Relaxed crystal structures

Cs3MgMn2Cl9 (R3m), relaxed in r2SCAN+U+rVV10:
{"group": "R3m", "cell": {"a": 7.216, "c": 27.099}, "sites": [["Cs", "3a", 0, 0, 0], ["Cs", "3a", 0, 0, 0.2197], ["Cs", "3a", 0, 0, 0.4387], ["Mg", "3a", 0, 0, 0.6043], ["Mn", "3a", 0, 0, 0.7201], ["Mn", "3a", 0, 0, 0.8356], ["Cl", "9b", 0.1602, 0.8398, 0.777], ["Cl", "9b", 0.1652, 0.8348, 0.5533], ["Cl", "9b", 0.1749, 0.8251, 0.3285]]}

MnSnCl4 (Fdd2), relaxed in r2SCAN+U+rVV10:
{"group": "Fdd2", "cell": {"a": 11.707, "b": 13.099, "c": 8.115}, "sites": [["Mn", "8a", 0, 0, 0], ["Sn", "8a", 0, 0, 0.4996], ["Cl", "16b", 0.1332, 0.164, 0.0272], ["Cl", "16b", 0.1261, 0.1803, 0.4771]]}

ZnMnCl4 (Fdd2), relaxed in r2SCAN+U+rVV10:
{"group": "Fdd2", "cell": {"a": 11.446, "b": 12.174, "c": 7.302}, "sites": [["Mn", "8a", 0, 0, 0], ["Zn", "8a", 0, 0, 0.5002], ["Cl", "16b", 0.1328, 0.1702, -0.0084], ["Cl", "16b", 0.1348, 0.1685, 0.5078]]}

MgMnBrCl3 (Cc), relaxed in r2SCAN+U+rVV10:
{"group": "Cc", "cell": {"a": 7.53, "b": 12.418, "c": 6.959, "beta": 122.7}, "sites": [["Mn", "4a", 0, 0.8666, 0], ["Mg", "4a", 0.5173, 0.8763, 0.0137], ["Br", "4a", 0.1357, 0.0457, 0.2565], ["Cl", "4a", 0.8771, 0.7048, 0.7353], ["Cl", "4a", 0.6378, 0.0439, 0.2732], ["Cl", "4a", 0.3677, 0.7107, 0.7323]]}

CdMnCl4 (Fdd2), relaxed in r2SCAN+U+rVV10:
{"group": "Fdd2", "cell": {"a": 11.721, "b": 12.451, "c": 7.652}, "sites": [["Mn", "8a", 0, 0, 0], ["Cd", "8a", 0, 0, 0.5013], ["Cl", "16b", 0.1314, 0.168, 0.0077], ["Cl", "16b", 0.1306, 0.1718, 0.4924]]}

ZnMnCl4 (I-4), relaxed in r2SCAN+U+rVV10:
{"group": "I-4", "cell": {"a": 5.327, "c": 10.694}, "sites": [["Zn", "2a", 0, 0, 0], ["Mn", "2c", 0, 0.5, 0.25], ["Cl", "8g", 0.2546, 0.2385, 0.1219]]}

ZnMnCl4 (P2/m), relaxed in r2SCAN+U+rVV10:
{"group": "P2/m", "cell": {"a": 6.266, "b": 3.609, "c": 6.173, "beta": 109.65}, "sites": [["Mn", "1a", 0, 0, 0], ["Zn", "1e", 0.5, 0.5, 0], ["Cl", "2m", 0.7369, 0, 0.2355], ["Cl", "2n", 0.2545, 0.5, 0.2381]]}
